Relaxed surfaces of Cd4Te2SeS (I-4)

Miller indices refer to the conventional cell with roughly a = 6.2 Å, c = 12.5 Å. A slab's termination, or an adsorbate's site, needn't be the most stable one. Unless it was free, the lattice is the bulk crystal's, which may come from another functional.

A (110) slab (12 Cd, 3 S, 3 Se and 6 Te atoms), relaxed in r2SCAN+rVV10 with the first 8 atoms held:
24
Lattice="7.6361 0 0 -2.5241 7.2069 0 0 0 25.6849" pbc="T T F"
Cd 0.131 2.814 11.608
Te 0 0 11.706
S 2.556 3.603 11.706
Cd 2.499 6.153 11.803
Cd 3.74 2.644 13.752
Se 3.818 0 13.915
Te -1.262 3.603 13.915
Cd -1.227 6.407 14.077
Te 2.69 3.485 7.03
S -2.465 7.185 7.22
Cd 3.012 6.122 7.748
Cd 0.293 2.363 7.849
Cd -1.355 6.259 9.276
Te 3.777 0.038 9.545
Se 6.344 3.616 9.501
Cd 3.767 2.868 9.556
Te 2.489 3.654 16.039
S 7.61 0.016 16.12
Cd 2.607 6.487 16.148
Cd -0.104 2.576 16.314
Cd -0.994 6.032 17.692
Cd 4.219 2.509 17.839
Se -1.172 3.575 18.496
Te 1.396 7.098 18.609

A (110) slab (24 Cd, 6 S, 6 Se and 12 Te atoms), relaxed in r2SCAN+rVV10:
48
Lattice="8.8359 0 0 0 12.4567 0 0 0 27.6338" pbc="T T F"
Te 2.372 9.132 6.789
Se 2.022 2.94 6.934
Cd 1.023 4.776 8.131
Cd 3.53 11.063 8.056
Te 4.404 5.888 9.119
Te 8.82 12.145 9.096
Cd 2.016 1.682 9.177
Cd 2.403 7.941 9.279
S 4.299 0.287 9.595
S 0.145 6.461 9.603
Cd 6.595 7.316 9.807
Cd 6.69 1.162 9.905
Se 2.256 9.362 11.55
Cd 4.27 11.043 11.548
Te 2.151 3.077 11.649
Se 6.636 3.185 11.563
Cd 8.789 4.766 11.562
Te 6.608 9.445 11.584
Cd 0.175 11.043 11.65
Cd 4.414 4.765 11.669
Cd 2.405 7.755 13.646
Cd 6.922 1.661 13.724
Te 4.494 0.173 13.823
S 4.412 6.191 13.813
Te 8.76 6.402 13.81
S 0.006 12.42 13.821
Cd 6.332 7.89 13.91
Cd 2.013 1.527 13.988
Te 6.646 3.216 16.05
Cd 4.243 4.814 15.984
Te 2.267 9.306 15.985
Cd 0.004 10.993 15.965
Se 2.162 3.134 16.084
Cd 0.148 4.815 16.086
Se 6.618 9.413 16.071
Cd 4.464 10.994 16.072
Cd 6.564 7.39 17.728
Cd 6.659 1.087 17.827
S 4.273 0.232 18.031
S 0.119 6.515 18.039
Cd 2.015 1.713 18.355
Te 4.434 5.917 18.538
Cd 2.402 7.911 18.457
Te 0.014 12.117 18.515
Cd 3.395 11.005 19.503
Cd 0.888 4.834 19.578
Se 2.396 9.169 20.7
Te 2.046 2.904 20.845

A (102) slab (20 Cd, 5 S, 5 Se and 10 Te atoms), relaxed in r2SCAN+rVV10 with the first 8 atoms held:
40
Lattice="6.2479 0 0 0 17.6441 0 0 0 23.4617" pbc="T T F"
Cd 4.64 15.53 11.601
Cd 4.87 2.249 11.75
S 0 4.397 11.756
Te 0 8.808 11.756
Cd 4.502 11.007 11.814
Te 0 13.219 11.756
Se 0 17.63 11.756
Cd 4.732 6.447 11.861
Te 0.091 13.193 7.038
Te 0.143 17.57 7.07
Se 0.201 4.466 7.2
S 0.087 8.834 7.311
Cd 5.181 2.3 7.783
Cd 5.278 6.666 7.848
Cd 4.921 15.398 7.932
Cd 5.127 10.893 7.956
Cd 1.533 8.927 9.362
Cd 1.604 13.277 9.399
Cd 1.509 17.456 9.526
Te 3.087 2.164 9.574
Cd 1.365 4.399 9.56
Te 3.11 6.61 9.561
Se 3.09 11.059 9.567
S 3.064 15.399 9.595
Te 3.098 2.228 13.938
Cd 1.42 4.511 13.931
Se 3.06 6.632 13.915
S 3.077 11.003 13.935
Te 3.115 15.381 13.964
Cd 1.424 17.613 14.033
Cd 1.615 8.888 14.098
Cd 1.55 13.05 14.142
Cd 4.999 11.116 15.523
Cd 5.001 6.609 15.637
Cd 5.31 15.438 15.646
Cd 5.199 2.05 15.721
S 0.142 17.586 16.196
Se 0.1 13.176 16.327
Te 0.183 4.4 16.454
Te 0.091 8.888 16.457

A (001) slab (12 Cd, 3 S, 3 Se and 6 Te atoms), relaxed in r2SCAN+rVV10 with the first 14 atoms held:
24
Lattice="6.2479 0 0 0 6.2479 0 0 0 33.0651" pbc="T T F"
Se 3.124 0 11.825
Te 0 3.124 11.825
Cd 4.732 1.378 13.418
Cd 1.516 4.87 13.418
S 0 0 14.939
Te 3.124 3.124 14.939
Cd 1.378 1.516 16.461
Cd 4.87 4.732 16.461
Te 3.124 0 18.054
Se 0 3.124 18.054
Cd 4.64 1.746 19.647
Cd 1.608 4.502 19.647
Te 0 0 21.168
S 3.124 3.124 21.168
Cd 4.705 1.671 8.53
Te 0.236 5.995 8.501
S 2.981 3.255 8.779
Cd 1.677 1.561 10.208
Cd 4.546 4.695 10.209
Cd 1.708 1.631 22.711
Cd 4.543 4.598 22.712
Se 2.914 6.044 24.258
Te 0.247 3.377 24.442
Cd 4.773 1.397 24.452

A (103) slab (24 Cd, 6 S, 6 Se and 12 Te atoms), relaxed in r2SCAN+rVV10 with the first 18 atoms held:
48
Lattice="11.6783 0 0 3.3426 12.0404 0 0 0 24.7546" pbc="T T F"
Te 9.161 3.941 10.648
Te 10.832 9.961 10.648
Cd 11.694 5.05 11.136
Cd 13.366 11.07 11.136
Te 1.65 2.784 11.513
Te 3.322 8.804 11.513
Cd 4.293 3.719 11.813
Cd 5.964 9.739 11.813
Se 5.818 1.627 12.377
Se 7.49 7.647 12.377
Cd 8.327 2.361 12.814
Cd 9.998 8.381 12.814
S 9.986 0.47 13.242
S 11.657 6.49 13.242
Cd 0.631 1.399 13.746
Cd 2.302 7.419 13.746
Te 4.147 5.333 14.106
Te 5.818 11.353 14.106
Te 2.254 2.704 6.85
Te 6.556 1.227 7.772
Te 8.263 7.238 7.764
Cd 4.567 3.15 8.1
Se 12.478 5.918 8.743
Cd 7.42 9.564 8.651
Se 14.169 12.011 8.836
Cd 9.003 1.755 8.896
Cd 10.764 7.789 8.945
Cd 1.353 1.371 9.022
S 4.982 5.092 9.769
Cd 2.998 6.65 9.806
S 6.573 11.365 9.929
Cd 5.689 0.151 10.19
Cd 7.324 6.032 10.217
Cd 5.09 0.329 14.573
Cd 6.721 6.302 14.579
Cd 11.131 4.609 14.818
Te 10.293 10.249 14.938
Te 8.389 4.13 15.07
Cd 13.111 11.369 15.596
Cd 3.324 3.239 15.732
Cd 4.763 9.3 15.7
Se 13.958 8.886 15.912
Se 0.801 2.803 15.998
Cd 8.287 9.062 16.126
S 4.962 1.666 16.684
S 6.441 7.733 16.704
Cd 7.407 2.003 16.815
Te 9.466 0.713 17.892
